Relaxed surfaces of Fe3CoGa (Cm)

Miller indices refer to the conventional cell with roughly a = 11.9 Å, b = 4.1 Å, c = 5.0 Å, beta = 98.6°. A slab's termination, or an adsorbate's site, needn't be the most stable one. Unless it was free, the lattice is the bulk crystal's, which may come from another functional.

A (20-1) slab with H added as an adsorbate (12 Co, 36 Fe, 12 Ga and 1 H atoms, net moment 116.3 μB), relaxed in r2SCAN with the first 30 atoms held:
61
Lattice="2.0617 7.0091 0 -8.2467 0 0 0 0 24.6336" pbc="T T F"
Ga -6.185 2.909 5.605
Ga -2.062 2.909 5.605
Co -6.185 0.019 5.983
Co -2.062 0.019 5.983
Fe -4.124 1.329 5.955
Fe -0.001 1.329 5.955
Co -4.124 4.245 6.013
Co 0 4.245 6.013
Fe -6.186 5.599 5.952
Fe -2.062 5.599 5.952
Fe -6.185 1.41 7.851
Fe -2.062 1.41 7.851
Fe -4.124 5.578 7.913
Fe 0 5.578 7.913
Fe -4.124 0.019 8.023
Fe 0 0.019 8.023
Fe -6.185 4.229 8.005
Fe -2.062 4.229 8.005
Ga -4.124 2.825 8.072
Ga 0 2.825 8.072
Ga -6.185 0.041 9.957
Ga -2.062 0.041 9.957
Fe -6.185 5.524 10.018
Fe -2.062 5.524 10.018
Co -4.123 1.428 10.051
Co 0 1.428 10.051
Fe -6.185 2.767 10.054
Fe -2.062 2.767 10.054
Co -4.123 4.244 10.073
Co 0 4.244 10.073
Fe -4.123 2.724 12.047
Fe -4.123 5.575 12.03
Fe 0 5.564 12.045
Fe -6.187 1.395 12.133
Fe -2.065 1.395 12.138
Fe 0 2.725 12.051
Fe -6.183 4.199 12.162
Fe -2.064 4.198 12.158
Ga -6.188 6.985 12.188
Ga -2.06 6.981 12.185
Ga -4.127 4.198 14.057
Ga 0.007 4.169 14.092
Co -4.131 1.394 14.199
Co -0.003 1.408 14.205
Fe -6.171 2.707 14.218
Fe -2.07 2.706 14.225
Co -6.19 5.578 14.235
Co -2.058 5.564 14.231
Fe 0.004 6.946 14.185
Fe -4.125 6.95 14.175
Fe -4.132 2.728 16.132
Fe -6.2 1.358 16.238
Fe -2.081 1.353 16.237
Fe 0.001 2.713 16.207
Fe -4.111 5.569 16.171
Fe 0 5.571 16.188
Fe -6.177 6.93 16.198
Fe -2.066 6.952 16.16
Ga -6.183 4.183 16.524
Ga -2.052 4.154 16.52
H -7.731 1.331 17.215

A (20-1) slab with N added as an adsorbate (12 Co, 36 Fe, 12 Ga and 1 N atoms, net moment 115.7 μB), relaxed in r2SCAN with the first 30 atoms held:
61
Lattice="2.0617 7.0091 0 -8.2467 0 0 0 0 24.6336" pbc="T T F"
Ga -6.185 2.909 5.605
Ga -2.062 2.909 5.605
Co -6.185 0.019 5.983
Co -2.062 0.019 5.983
Fe -4.124 1.329 5.955
Fe -0.001 1.329 5.955
Co -4.124 4.245 6.013
Co 0 4.245 6.013
Fe -6.186 5.599 5.952
Fe -2.062 5.599 5.952
Fe -6.185 1.41 7.851
Fe -2.062 1.41 7.851
Fe -4.124 5.578 7.913
Fe 0 5.578 7.913
Fe -4.124 0.019 8.023
Fe 0 0.019 8.023
Fe -6.185 4.229 8.005
Fe -2.062 4.229 8.005
Ga -4.124 2.825 8.072
Ga 0 2.825 8.072
Ga -6.185 0.041 9.957
Ga -2.062 0.041 9.957
Fe -6.185 5.524 10.018
Fe -2.062 5.524 10.018
Co -4.123 1.428 10.051
Co 0 1.428 10.051
Fe -6.185 2.767 10.054
Fe -2.062 2.767 10.054
Co -4.123 4.244 10.073
Co 0 4.244 10.073
Fe -4.123 2.712 12.04
Fe -4.123 5.589 12.031
Fe 0.001 5.57 12.035
Fe -6.184 1.372 12.138
Fe -2.062 1.399 12.145
Fe 0.001 2.726 12.057
Fe -6.182 4.208 12.149
Fe -2.062 4.2 12.165
Ga -2.051 6.976 12.199
Ga 2.052 6.985 12.201
Ga -4.111 4.176 14.018
Ga -0.004 4.207 14.086
Co -4.132 1.394 14.211
Co 0.016 1.401 14.226
Fe -6.187 2.743 14.159
Fe -2.052 2.692 14.228
Co -6.183 5.579 14.236
Co -2.06 5.578 14.25
Fe -4.121 6.928 14.177
Fe 0.003 6.939 14.206
Fe -4.102 2.752 16.128
Fe -6.194 1.567 16.204
Fe -0.025 2.739 16.158
Fe -4.107 5.276 16.195
Fe -0.01 5.628 16.228
Fe -6.082 6.922 16.238
Fe -2.156 6.954 16.237
Fe -2.048 1.292 16.262
Ga -6.231 4.138 16.524
Ga -2.017 4.113 16.579
N -4.115 6.916 16.857

A (20-1) slab with N added as an adsorbate (12 Co, 36 Fe, 12 Ga and 1 N atoms, net moment 115.9 μB), relaxed in r2SCAN with the first 30 atoms held:
61
Lattice="2.0617 7.0091 0 -8.2467 0 0 0 0 24.6336" pbc="T T F"
Ga -6.185 2.909 5.605
Ga -2.062 2.909 5.605
Co -6.185 0.019 5.983
Co -2.062 0.019 5.983
Fe -4.124 1.329 5.955
Fe -0.001 1.329 5.955
Co -4.124 4.245 6.013
Co 0 4.245 6.013
Fe -6.186 5.599 5.952
Fe -2.062 5.599 5.952
Fe -6.185 1.41 7.851
Fe -2.062 1.41 7.851
Fe -4.124 5.578 7.913
Fe 0 5.578 7.913
Fe -4.124 0.019 8.023
Fe 0 0.019 8.023
Fe -6.185 4.229 8.005
Fe -2.062 4.229 8.005
Ga -4.124 2.825 8.072
Ga 0 2.825 8.072
Ga -6.185 0.041 9.957
Ga -2.062 0.041 9.957
Fe -6.185 5.524 10.018
Fe -2.062 5.524 10.018
Co -4.123 1.428 10.051
Co 0 1.428 10.051
Fe -6.185 2.767 10.054
Fe -2.062 2.767 10.054
Co -4.123 4.244 10.073
Co 0 4.244 10.073
Fe -4.125 2.729 12.046
Fe -4.126 5.575 12.044
Fe -0.002 5.586 12.027
Fe -6.181 1.399 12.143
Fe -2.072 1.411 12.142
Fe -0.003 2.721 12.053
Fe -6.191 4.191 12.144
Fe -2.061 4.204 12.17
Ga -2.064 6.99 12.194
Ga 2.057 6.995 12.184
Ga -0.015 4.211 14.035
Ga -4.116 4.178 14.079
Co -4.129 1.412 14.221
Co -0.007 1.424 14.184
Fe -6.208 2.708 14.245
Co -6.183 5.534 14.164
Co -2.075 5.595 14.231
Fe -4.141 6.947 14.194
Fe 0.003 6.955 14.185
Fe -2.047 2.712 14.28
Fe -6.185 6.777 16.145
Fe -4.12 2.678 16.179
Fe -0.023 3.002 16.19
Fe -4.114 5.57 16.19
Fe -0.025 5.558 16.167
Fe -2.084 7.004 16.182
Fe -1.965 1.338 16.313
Fe -6.309 1.372 16.306
Ga -6.155 4.199 16.523
Ga -2.107 4.233 16.568
N -0.021 1.378 16.931

A (20-1) slab (12 Co, 36 Fe and 12 Ga atoms, net moment 116.4 μB), relaxed in r2SCAN with the first 30 atoms held:
60
Lattice="2.0617 7.0091 0 -8.2467 0 0 0 0 24.6336" pbc="T T F"
Ga -6.185 2.909 5.605
Ga -2.062 2.909 5.605
Co -6.185 0.019 5.983
Co -2.062 0.019 5.983
Fe -4.124 1.329 5.955
Fe -0.001 1.329 5.955
Co -4.124 4.245 6.013
Co 0 4.245 6.013
Fe -6.186 5.599 5.952
Fe -2.062 5.599 5.952
Fe -6.185 1.41 7.851
Fe -2.062 1.41 7.851
Fe -4.124 5.578 7.913
Fe 0 5.578 7.913
Fe -4.124 0.019 8.023
Fe 0 0.019 8.023
Fe -6.185 4.229 8.005
Fe -2.062 4.229 8.005
Ga -4.124 2.825 8.072
Ga 0 2.825 8.072
Ga -6.185 0.041 9.957
Ga -2.062 0.041 9.957
Fe -6.185 5.524 10.018
Fe -2.062 5.524 10.018
Co -4.123 1.428 10.051
Co 0 1.428 10.051
Fe -6.185 2.767 10.054
Fe -2.062 2.767 10.054
Co -4.123 4.244 10.073
Co 0 4.244 10.073
Fe -4.122 2.724 12.049
Fe 0.002 2.724 12.048
Fe -4.122 5.571 12.035
Fe 0.002 5.571 12.035
Fe -6.183 1.398 12.139
Fe -2.061 1.398 12.138
Fe -6.183 4.197 12.159
Fe -2.06 4.197 12.159
Ga -6.184 6.983 12.188
Ga -2.06 6.983 12.188
Ga -4.119 4.19 14.066
Ga 0.005 4.189 14.067
Co -4.118 1.397 14.204
Co 0.004 1.399 14.204
Fe -6.18 2.714 14.235
Fe -2.057 2.715 14.239
Co -6.182 5.563 14.233
Co -2.057 5.564 14.235
Fe -4.12 6.95 14.179
Fe 0.004 6.949 14.178
Fe -4.115 2.733 16.144
Fe 0.002 2.733 16.145
Fe -6.181 1.36 16.243
Fe -2.056 1.355 16.249
Fe -4.119 5.578 16.185
Fe 0.005 5.576 16.186
Fe -6.179 6.95 16.166
Fe -2.057 6.948 16.169
Ga -6.18 4.171 16.541
Ga -2.058 4.176 16.547
